Relaxed crystal structures

Ti2Si2SeS (P4mm), relaxed in r2SCAN:
{"group": "P4mm", "cell": {"a": 3.44, "c": 7.943}, "sites": [["Si", "2c", 0.5, 0, 0], ["Ti", "1a", 0, 0, 0.2573], ["S", "1b", 0.5, 0.5, 0.3642], ["Se", "1a", 0, 0, 0.6208], ["Ti", "1b", 0.5, 0.5, 0.744]]}

Ti2Si2PSe (P21/m), relaxed in r2SCAN:
{"group": "P2_1/m", "cell": {"a": 6.915, "b": 3.446, "c": 7.788, "beta": 89.56}, "sites": [["Ti", "2e", 0.1149, 0.25, 0.2639], ["Ti", "2e", 0.631, 0.25, 0.2641], ["Si", "2e", 0.3749, 0.25, 0], ["Si", "2e", 0.875, 0.25, 0.0003], ["P", "2e", 0.1226, 0.25, 0.6299], ["Se", "2e", 0.6343, 0.25, 0.6158]]}

Ti2Si3Se (Cmcm), relaxed in r2SCAN:
{"group": "Cmcm", "cell": {"a": 3.444, "b": 32.7, "c": 3.463}, "sites": [["Ti", "4c", 0, 0.0445, 0.25], ["Ti", "4c", 0, 0.1743, 0.25], ["Si", "4c", 0, 0.4754, 0.25], ["Si", "4c", 0, 0.6098, 0.25], ["Si", "4c", 0, 0.8899, 0.25], ["Se", "4c", 0, 0.2938, 0.25]]}

Ti2GeSi3 (Pmma), relaxed in PBEsol:
{"group": "Pmma", "cell": {"a": 3.579, "b": 3.537, "c": 13.612}, "sites": [["Ti", "2e", 0.25, 0, 0.0998], ["Ti", "2f", 0.25, 0.5, 0.6103], ["Si", "2f", 0.25, 0.5, 0.9412], ["Si", "2f", 0.25, 0.5, 0.2449], ["Si", "2e", 0.25, 0, 0.7557], ["Ge", "2e", 0.25, 0, 0.4338]]}
